Relaxed structures: Fm-3m Ag(110) on Pm-3n V3Sn(110)

3 cells of Ag(110) on 1 of V3Sn(110), with [1-1-2] along [001]; the film is strained by −1.5% and −1.5% in the plane and +1.6% along its normal. The learned potential PET-MAD placed the film on the substrate, for up to three pairs of terminations. DFT then relaxed up to 6 Å on each side of the interface, with the rest of the substrate held and the rest of the film rigid, and the same atoms of each slab alone.

The interface (24 Ag, 8 Sn and 24 V atoms), relaxed in r2SCAN+rVV10:
56
Lattice="4.9276 0 0 0 6.9687 0 0 0 38.4" pbc="T T F"
Sn 0.003 0.011 6.982
Sn 2.466 3.467 6.984
V 0.002 4.309 7.925
V 2.465 6.139 7.93
V 1.23 1.741 8.817
V 3.698 1.738 8.819
V 2.461 4.414 9.574
V 4.924 6.039 9.572
Sn 4.926 3.485 10.521
Sn 2.461 6.967 10.521
V 4.925 0.873 11.349
V 2.461 2.613 11.349
V 1.232 5.226 12.227
V 3.696 5.226 12.227
V 2.464 0.871 13.098
V 0 2.613 13.098
Sn 0 0 13.969
Sn 2.464 3.484 13.969
V 4.926 4.343 14.814
V 2.473 6.098 14.81
V 1.222 1.754 15.623
V 3.693 1.745 15.68
V 2.509 4.385 16.584
V 4.859 6.087 16.587
Sn 2.379 0.049 17.374
Sn 0.049 3.437 17.405
V 2.49 2.578 18.449
V 4.838 0.895 18.465
V 3.789 5.308 18.938
V 1.379 5.155 19.164
V 2.725 0.642 19.969
V 4.274 2.83 19.979
Ag 0.222 0.304 21.176
Ag 1.741 2.829 21.241
Ag 3.306 5.112 21.47
Ag 2.564 0.467 22.798
Ag 4.213 2.704 22.771
Ag 0.863 5.066 22.771
Ag 0.101 0.414 24.231
Ag 1.729 2.761 24.232
Ag 3.362 5.068 24.294
Ag 2.551 0.434 25.723
Ag 4.199 2.736 25.719
Ag 0.906 5.071 25.724
Ag 0.089 0.425 27.183
Ag 1.731 2.748 27.183
Ag 3.374 5.071 27.183
Ag 2.553 0.428 28.635
Ag 4.196 2.751 28.635
Ag 0.911 5.074 28.635
Ag 0.087 0.426 30.143
Ag 1.729 2.749 30.143
Ag 3.372 5.072 30.143
Ag 2.549 0.427 31.505
Ag 4.192 2.75 31.505
Ag 0.907 5.072 31.505

The strained slab of Fm-3m Ag(110) alone (24 Ag atoms), relaxed in r2SCAN+rVV10:
24
Lattice="4.9276 0 0 0 6.9687 0 0 0 24" pbc="T T F"
Ag 0.139 0.411 6.942
Ag 1.781 2.735 6.94
Ag 3.421 5.061 6.942
Ag 2.603 0.413 8.309
Ag 4.245 2.735 8.303
Ag 0.959 5.057 8.308
Ag 0.138 0.411 9.819
Ag 1.781 2.732 9.82
Ag 3.422 5.054 9.819
Ag 2.602 0.407 11.268
Ag 4.244 2.73 11.267
Ag 0.958 5.054 11.267
Ag 0.137 0.407 12.738
Ag 1.78 2.73 12.738
Ag 3.422 5.053 12.738
Ag 2.602 0.411 14.19
Ag 4.244 2.733 14.19
Ag 0.959 5.056 14.19
Ag 0.135 0.408 15.698
Ag 1.778 2.731 15.698
Ag 3.42 5.054 15.698
Ag 2.598 0.409 17.06
Ag 4.24 2.732 17.06
Ag 0.955 5.055 17.06

The interface (24 Ag, 8 Sn and 24 V atoms), relaxed in r2SCAN+rVV10:
56
Lattice="4.9276 0 0 0 6.9687 0 0 0 38.4" pbc="T T F"
Sn 0.034 0.088 6.587
V 2.497 6.261 7.62
V 0.025 4.43 7.651
V 1.261 1.73 8.532
V 3.685 1.718 8.523
V 2.461 4.391 9.072
V 0.003 6.047 9.181
Sn 4.925 3.514 10.188
Sn 2.468 6.914 10.216
V 0.005 0.89 10.997
V 2.461 2.611 10.968
V 1.222 5.217 11.934
V 3.713 5.215 11.937
V 2.464 0.871 12.745
V 0 2.613 12.745
Sn 0 0 13.617
Sn 2.464 3.484 13.617
V 0 4.355 14.488
V 2.464 6.098 14.488
V 1.238 1.739 15.345
V 3.703 1.74 15.316
V 0.027 6.106 16.241
V 2.454 4.359 16.259
Sn 2.492 -0.001 17.055
Sn 0.001 3.494 17.054
V 0.034 0.914 18.033
V 2.481 2.58 18.001
V 1.278 5.201 18.836
V 3.677 5.226 18.819
V 2.139 0.811 19.589
V 0.071 2.607 19.569
Ag 4.671 0.058 20.641
Sn 2.545 3.33 20.625
Ag 2.214 6.101 21.648
Ag 0.067 4.304 21.669
Ag 1.187 1.676 22.641
Ag 2.754 3.978 23.332
Ag 4.494 6.445 23.313
Ag 3.664 1.733 24.594
Ag 0.342 4.027 24.617
Ag 2.003 6.431 24.591
Ag 1.198 1.743 26.015
Ag 2.819 4.071 26.115
Ag 4.476 6.391 26.12
Ag 3.653 1.747 27.54
Ag 0.368 4.07 27.54
Ag 2.01 6.393 27.54
Ag 1.19 1.75 28.991
Ag 2.832 4.073 28.991
Ag 4.475 6.396 28.991
Ag 3.651 1.748 30.5
Ag 0.366 4.071 30.5
Ag 2.008 6.394 30.5
Ag 1.186 1.748 31.861
Ag 2.828 4.071 31.861
Ag 4.471 6.394 31.861

The interface (24 Ag, 8 Sn and 24 V atoms), relaxed in r2SCAN+rVV10:
56
Lattice="4.9276 0 0 0 6.9687 0 0 0 38.4" pbc="T T F"
V 4.92 4.679 6.937
V 2.473 6.215 6.928
V 1.465 1.786 7.715
V 3.475 1.791 7.716
V 2.465 4.449 8.308
V 0.007 6.141 8.325
Sn 0.003 3.524 9.388
Sn 2.473 6.919 9.491
V 0.009 0.881 10.241
V 2.467 2.625 10.227
V 1.23 5.209 11.19
V 3.709 5.204 11.193
V 2.464 0.871 11.986
V 0 2.613 11.986
Sn 0 0 12.857
Sn 2.464 3.484 12.857
V 0 4.355 13.728
V 2.464 6.098 13.728
V 1.239 1.738 14.573
V 3.684 1.734 14.574
V 2.461 4.354 15.497
V 4.915 6.077 15.499
Sn 0.003 3.462 16.303
Sn 2.45 6.968 16.307
V 4.918 0.893 17.271
V 2.47 2.569 17.266
V 1.217 5.218 18.044
V 3.674 5.208 18.007
V 2.408 0.875 18.861
V 4.89 2.576 18.86
Sn 2.418 3.492 19.848
Sn 4.886 6.925 19.849
Ag 0.09 4.254 21.132
Ag 2.296 6.159 21.119
Ag 3.653 1.726 21.497
Ag 1.189 1.732 22.761
Ag 4.541 6.385 22.85
Ag 2.769 4.041 22.852
Ag 0.343 4.046 24.231
Ag 2.041 6.386 24.226
Ag 3.655 1.73 24.313
Ag 1.193 1.731 25.711
Ag 2.82 4.066 25.735
Ag 4.492 6.366 25.735
Ag 3.657 1.732 27.186
Ag 0.372 4.054 27.186
Ag 2.014 6.377 27.186
Ag 1.194 1.735 28.637
Ag 2.836 4.058 28.637
Ag 4.479 6.381 28.637
Ag 3.655 1.733 30.145
Ag 0.37 4.056 30.145
Ag 2.012 6.379 30.145
Ag 1.19 1.733 31.507
Ag 2.832 4.056 31.507
Ag 4.475 6.379 31.507

The slab of Pm-3n V3Sn(110) alone (8 Sn and 24 V atoms), relaxed in r2SCAN+rVV10:
32
Lattice="4.9276 0 0 0 6.9687 0 0 0 25.92" pbc="T T F"
V 4.92 4.679 6.516
V 2.473 6.215 6.507
V 1.465 1.786 7.294
V 3.475 1.791 7.295
V 2.465 4.449 7.887
V 0.007 6.141 7.905
Sn 0.003 3.524 8.967
Sn 2.473 6.919 9.07
V 0.009 0.881 9.821
V 2.467 2.625 9.806
V 1.23 5.209 10.769
V 3.709 5.204 10.772
V 2.464 0.871 11.565
V 0 2.613 11.565
Sn 0 0 12.437
Sn 2.464 3.484 12.437
V 0 4.355 13.308
V 2.464 6.098 13.308
V 1.238 1.741 14.177
V 3.691 1.742 14.177
V 2.464 4.344 15.065
V 0.002 6.099 15.069
Sn 0 3.494 15.891
Sn 2.465 6.95 15.892
V 4.927 0.937 16.816
V 2.462 2.541 16.816
V 1.236 5.221 17.657
V 3.7 5.224 17.658
V 2.478 0.794 18.484
V 0.013 2.683 18.488
Sn 0.013 0.039 19.416
Sn 2.475 3.438 19.416
